Relaxed structures: P-6m2 MoP(0001) on P63/mmc Ru(0001)

3 cells of MoP(0001) on 4 of Ru(0001), with [1-100] along [11-20]; the film is strained by −3.5% and −3.5% in the plane and +2.2% along its normal. The learned potential PET-MAD placed the film on the substrate, for up to three pairs of terminations. DFT then relaxed up to 6 Å on each side of the interface, with the rest of the substrate held and the rest of the film rigid, and the same atoms of each slab alone.

The interface (12 Mo, 12 P and 24 Ru atoms), relaxed in r2SCAN+rVV10:
48
Lattice="5.3983 0 0 -2.6992 4.6751 0 0 0 38.4" pbc="T T F"
Ru 0.001 1.557 7.122
Ru 2.7 1.557 7.122
Ru -1.349 3.895 7.122
Ru 1.35 3.895 7.122
Ru 1.35 0.779 9.174
Ru 4.049 0.779 9.174
Ru 0 3.117 9.174
Ru 2.699 3.117 9.174
Ru -0.001 1.557 11.325
Ru 2.699 1.557 11.325
Ru -1.35 3.895 11.325
Ru 1.349 3.895 11.325
Ru 4.03 0.785 13.445
Ru -0.004 3.113 13.445
Ru 2.695 3.127 13.449
Ru 1.339 0.779 13.467
Ru -0.019 1.523 15.563
Ru 2.67 1.59 15.561
Ru -1.318 3.899 15.567
Ru 1.347 3.901 15.576
Ru 3.923 0.747 17.681
Ru 1.344 0.791 17.725
Ru 0.084 3.033 17.682
Ru 2.714 3.255 17.692
Mo -0.363 0.807 19.892
Mo 2.243 2.244 19.894
Mo -0.52 3.954 19.891
P 1.353 3.894 21.425
P -1.344 2.338 21.463
P 1.352 0.777 21.555
Mo 4.945 0.773 23.147
Mo 2.251 2.34 23.147
Mo -0.44 3.891 23.148
P 1.353 0.779 24.769
P -1.345 2.338 24.767
P 1.353 3.896 24.769
Mo -0.447 0.776 26.393
Mo 2.252 2.335 26.393
Mo -0.447 3.893 26.393
P 1.351 0.776 28.032
P -1.348 2.334 28.032
P 1.351 3.893 28.032
Mo 4.949 0.772 29.636
Mo 2.25 2.331 29.636
Mo -0.449 3.889 29.636
P 1.349 0.772 31.29
P 4.048 2.331 31.29
P 1.349 3.889 31.29

The strained slab of P-6m2 MoP(0001) alone (12 Mo and 12 P atoms), relaxed in r2SCAN+rVV10:
24
Lattice="5.3983 0 0 -2.6992 4.6751 0 0 0 25.6" pbc="T T F"
Mo -0.451 0.787 7.141
Mo 2.248 2.345 7.141
Mo -0.451 3.904 7.141
P 1.347 0.785 8.589
P -1.352 2.343 8.589
P 1.347 3.902 8.589
Mo -0.451 0.787 10.294
Mo 2.248 2.345 10.294
Mo -0.451 3.904 10.294
P 1.349 0.788 11.91
P -1.35 2.347 11.91
P 1.349 3.905 11.91
Mo -0.451 0.786 13.546
Mo 2.248 2.344 13.546
Mo -0.451 3.903 13.546
P 1.347 0.786 15.185
P -1.352 2.344 15.185
P 1.347 3.902 15.185
Mo 4.945 0.782 16.789
Mo 2.246 2.341 16.789
Mo -0.453 3.899 16.789
P 1.345 0.782 18.443
P 4.044 2.34 18.443
P 1.345 3.899 18.443
